Relaxed point defects in ScHf2Ge3 (Pnma)

Each is one defect in a periodic cell, named by the atoms that it adds and removes. Nearby atoms may have rearranged, and its site needn't be the most stable one. Unless it was free, the lattice is the bulk crystal's, which may come from another functional.

One Sc vacancy (Ge48Hf32Sc15), relaxed in r2SCAN:
95
Lattice="7.0775 0 10.7236 -7.0775 -11.6467 0 -14.155 -23.2934 -21.4472" pbc="T T T"
Ge -18.114 -30.174 -20.664
Hf -16.433 -28.169 -19.477
Hf -18.955 -33.992 -18.082
Ge -13.842 -24.257 -17.95
Ge -17.335 -32.028 -16.966
Hf -15.423 -30.074 -16.788
Sc -15.427 -26.206 -16.803
Hf -12.892 -24.247 -15.397
Ge -10.949 -22.311 -15.254
Ge -10.949 -18.453 -15.254
Ge -14.507 -26.204 -14.271
Ge -14.477 -30.123 -14.219
Sc -9.343 -20.382 -14.114
Hf -9.333 -16.522 -14.107
Sc -11.884 -26.217 -12.686
Hf -11.887 -22.336 -12.704
Ge -13.819 -28.145 -12.56
Ge -13.814 -24.276 -12.574
Ge -13.731 -32.028 -12.278
Ge -10.286 -24.278 -11.561
Ge -10.27 -20.382 -11.581
Hf -8.361 -22.339 -11.426
Hf -8.361 -18.425 -11.426
Sc -8.341 -14.562 -11.441
Hf -12.879 -28.166 -10.014
Hf -12.885 -24.251 -10.021
Ge -10.961 -26.2 -9.852
Ge -10.954 -22.317 -9.883
Ge -10.954 -18.447 -9.883
Ge -7.325 -22.247 -8.913
Ge -7.325 -18.517 -8.913
Ge -7.434 -14.554 -8.906
Sc -9.354 -20.382 -8.757
Hf -9.335 -24.239 -8.744
Hf -9.335 -16.524 -8.744
Hf -11.877 -30.065 -7.358
Sc -11.892 -26.214 -7.331
Hf -11.891 -22.336 -7.334
Ge -6.729 -20.382 -7.216
Ge -6.764 -16.507 -7.226
Ge -6.747 -12.628 -7.207
Ge -10.284 -28.141 -6.201
Ge -10.286 -24.274 -6.2
Ge -10.269 -20.382 -6.229
Hf -8.356 -22.327 -6.074
Hf -8.356 -18.437 -6.074
Sc -8.35 -14.558 -6.08
Sc -5.815 -20.382 -4.665
Hf -5.815 -16.517 -4.673
Hf -5.814 -12.604 -4.654
Ge -3.89 -14.565 -4.496
Ge -3.872 -10.671 -4.528
Ge -3.872 -6.799 -4.528
Ge -7.415 -22.315 -3.526
Ge -7.415 -18.449 -3.526
Ge -7.43 -14.56 -3.548
Hf -2.278 -12.603 -3.37
Sc -2.271 -8.735 -3.398
Hf -2.278 -4.867 -3.37
Hf -4.81 -18.427 -1.98
Sc -4.806 -14.547 -1.963
Hf -4.809 -10.687 -1.982
Ge -6.736 -16.488 -1.85
Ge -6.712 -20.382 -1.824
Ge -6.741 -12.619 -1.836
Ge -3.178 -8.735 -0.874
Ge -3.209 -16.486 -0.838
Ge -3.199 -12.607 -0.805
Hf -1.253 -10.681 -0.715
Hf -1.253 -6.789 -0.715
Sc -1.263 -2.908 -0.717
Sc -5.809 -20.382 0.713
Hf -5.807 -16.512 0.702
Hf -5.801 -12.597 0.709
Ge -3.959 -10.59 0.784
Ge -3.883 -14.563 0.871
Ge -0.341 -10.668 1.839
Ge -0.341 -6.802 1.839
Ge -0.356 -2.916 1.817
Hf -2.278 -12.594 1.97
Sc -2.267 -8.735 1.957
Hf -4.813 -18.428 3.39
Sc -4.814 -14.549 3.393
Ge 0.331 -4.842 3.517
Ge 0.347 -8.735 3.55
Ge -3.208 -16.489 4.523
Ge -3.206 -12.623 4.522
Hf -1.268 -10.69 4.659
Sc 1.267 -8.735 6.087
Hf 1.263 -4.866 6.069
Ge 3.187 -2.905 6.228
Ge -0.322 -10.64 7.228
Hf 4.823 -0.948 7.341
Hf 2.269 -6.783 8.742
Ge 3.878 -4.863 9.918

One Hf vacancy (Ge48Hf31Sc16), relaxed in r2SCAN:
95
Lattice="7.0775 0 10.7236 -7.0775 -11.6467 0 -14.155 -23.2934 -21.4472" pbc="T T T"
Ge -18.13 -29.984 -20.671
Hf -16.397 -28.157 -19.479
Hf -18.973 -33.962 -18.063
Ge -13.82 -24.263 -17.925
Ge -17.348 -32.018 -16.956
Hf -15.425 -30.07 -16.796
Sc -15.421 -26.205 -16.805
Hf -12.891 -24.264 -15.366
Ge -10.952 -18.449 -15.259
Ge -10.953 -22.315 -15.244
Ge -14.5 -26.238 -14.263
Ge -14.486 -30.071 -14.24
Sc -9.338 -20.374 -14.117
Hf -9.349 -16.516 -14.116
Sc -11.886 -26.223 -12.69
Hf -11.89 -22.359 -12.696
Ge -13.805 -32.015 -12.521
Ge -13.798 -28.176 -12.471
Ge -13.82 -24.299 -12.543
Ge -10.277 -20.399 -11.591
Ge -10.279 -24.296 -11.521
Hf -8.34 -22.332 -11.429
Hf -8.377 -18.439 -11.429
Sc -8.353 -14.578 -11.425
Sc -12.881 -32.008 -10
Hf -12.875 -24.268 -10.003
Ge -11.018 -26.268 -9.924
Ge -10.94 -22.311 -9.879
Ge -10.959 -18.451 -9.889
Ge -7.411 -22.299 -8.877
Ge -7.31 -18.341 -8.91
Ge -7.364 -14.617 -8.903
Sc -9.336 -20.357 -8.753
Hf -9.339 -24.247 -8.748
Hf -9.381 -16.509 -8.739
Sc -11.875 -26.202 -7.36
Hf -11.878 -30.075 -7.35
Hf -11.895 -22.351 -7.337
Ge -6.759 -20.354 -7.202
Ge -6.754 -16.491 -7.229
Ge -6.77 -12.644 -7.224
Ge -10.274 -28.134 -6.221
Ge -10.284 -24.278 -6.203
Ge -10.27 -20.389 -6.229
Hf -8.351 -22.335 -6.066
Hf -8.362 -18.414 -6.064
Sc -8.357 -14.565 -6.069
Sc -5.821 -20.382 -4.663
Hf -5.815 -16.519 -4.669
Hf -5.814 -12.616 -4.674
Ge -3.891 -14.569 -4.51
Ge -3.873 -10.679 -4.521
Ge -3.868 -6.804 -4.53
Ge -7.414 -22.324 -3.512
Ge -7.417 -18.452 -3.52
Ge -7.427 -14.562 -3.544
Hf -2.258 -12.624 -3.383
Sc -2.284 -8.737 -3.375
Hf -2.266 -4.866 -3.378
Hf -4.812 -18.438 -1.984
Sc -4.802 -14.56 -1.971
Hf -4.808 -10.674 -1.97
Ge -6.72 -16.492 -1.853
Ge -6.719 -20.393 -1.822
Ge -6.732 -12.623 -1.849
Ge -3.213 -16.496 -0.832
Ge -3.205 -12.624 -0.832
Ge -3.18 -8.713 -0.821
Hf -1.262 -10.699 -0.703
Hf -1.241 -6.775 -0.711
Sc -1.244 -2.925 -0.722
Sc -5.809 -20.386 0.713
Hf -5.807 -16.507 0.703
Hf -5.807 -12.592 0.704
Ge -3.869 -10.652 0.843
Ge -3.895 -14.545 0.867
Ge -0.331 -6.804 1.84
Ge -0.348 -2.9 1.811
Ge -0.339 -10.665 1.85
Hf -2.272 -12.6 1.987
Sc -2.277 -8.714 1.958
Hf -4.809 -18.43 3.387
Sc -4.81 -14.552 3.398
Ge 0.347 -8.739 3.548
Ge 0.333 -4.844 3.506
Ge -3.217 -16.486 4.529
Ge -3.211 -12.616 4.529
Hf -1.276 -10.683 4.658
Sc 1.267 -8.734 6.084
Hf 1.262 -4.867 6.052
Ge 3.188 -2.918 6.232
Ge -0.333 -10.671 7.212
Hf 4.797 -0.97 7.361
Hf 2.277 -6.791 8.721
Ge 3.88 -4.861 9.883

One Ge vacancy (Ge47Hf32Sc16), relaxed in r2SCAN:
95
Lattice="7.0775 0 10.7236 -7.0775 -11.6467 0 -14.155 -23.2934 -21.4472" pbc="T T T"
Ge -18.032 -30.088 -20.607
Hf -16.428 -28.153 -19.475
Hf -18.969 -34.013 -18.049
Ge -13.834 -24.292 -17.966
Ge -17.404 -32.028 -16.972
Hf -15.45 -30.09 -16.783
Sc -15.437 -26.213 -16.807
Hf -12.893 -24.235 -15.407
Ge -10.959 -22.306 -15.244
Ge -10.959 -18.458 -15.244
Ge -14.507 -26.201 -14.277
Ge -14.489 -30.095 -14.228
Sc -9.348 -20.382 -14.124
Hf -9.347 -16.512 -14.124
Sc -11.885 -26.203 -12.688
Hf -11.889 -22.331 -12.695
Ge -13.821 -28.14 -12.576
Ge -13.823 -24.272 -12.577
Ge -13.799 -32.028 -12.504
Ge -10.273 -24.263 -11.571
Ge -10.245 -20.382 -11.588
Hf -8.322 -22.339 -11.375
Hf -8.322 -18.425 -11.375
Sc -8.345 -14.569 -11.445
Sc -12.884 -32.028 -9.956
Hf -12.898 -28.162 -10.029
Hf -12.882 -24.243 -10.024
Ge -10.971 -26.2 -9.866
Ge -10.949 -22.312 -9.878
Ge -10.949 -18.452 -9.878
Ge -7.425 -14.548 -8.916
Hf -9.327 -24.248 -8.767
Sc -9.338 -20.382 -8.761
Hf -9.327 -16.516 -8.767
Ge -7.364 -22.26 -8.747
Ge -7.364 -18.503 -8.747
Hf -11.892 -30.044 -7.326
Sc -11.886 -26.194 -7.333
Hf -11.898 -22.322 -7.331
Ge -6.757 -16.472 -7.243
Ge -6.754 -12.61 -7.208
Ge -10.196 -20.382 -6.251
Ge -10.288 -28.137 -6.211
Ge -10.282 -24.265 -6.215
Hf -8.35 -22.388 -6.062
Hf -8.35 -18.375 -6.062
Sc -8.359 -14.55 -6.083
Sc -5.839 -20.382 -4.733
Hf -5.815 -16.528 -4.683
Hf -5.804 -12.607 -4.661
Ge -3.898 -14.562 -4.5
Ge -3.872 -10.661 -4.531
Ge -3.872 -6.809 -4.531
Ge -7.43 -14.562 -3.554
Ge -7.406 -22.309 -3.518
Ge -7.406 -18.455 -3.518
Hf -2.271 -12.602 -3.401
Sc -2.269 -8.735 -3.406
Hf -2.271 -4.868 -3.401
Hf -4.811 -18.433 -1.972
Sc -4.807 -14.56 -1.964
Hf -4.803 -10.688 -1.971
Ge -6.746 -16.492 -1.853
Ge -6.744 -12.624 -1.852
Ge -6.733 -20.382 -1.826
Ge -3.189 -8.735 -0.863
Ge -3.195 -16.5 -0.847
Ge -3.204 -12.63 -0.844
Hf -1.275 -10.69 -0.704
Hf -1.275 -6.78 -0.704
Sc -1.268 -2.901 -0.722
Sc -5.813 -20.382 0.71
Hf -5.804 -16.521 0.7
Hf -5.82 -12.601 0.694
Ge -3.877 -10.676 0.84
Ge -3.894 -14.563 0.858
Ge -0.341 -10.665 1.85
Ge -0.341 -6.805 1.85
Ge -0.347 -2.922 1.807
Hf -2.273 -12.611 1.972
Sc -2.285 -8.735 1.968
Hf -4.82 -18.441 3.393
Sc -4.809 -14.569 3.391
Ge 0.324 -4.86 3.515
Ge 0.339 -8.735 3.56
Ge -3.205 -16.498 4.509
Ge -3.211 -12.626 4.512
Hf -1.295 -10.673 4.664
Sc 1.267 -8.735 6.083
Hf 1.274 -4.863 6.063
Ge 3.18 -2.908 6.223
Ge -0.334 -10.669 7.22
Hf 4.808 -0.958 7.324
Hf 2.274 -6.782 8.752
Ge 3.873 -4.84 9.88
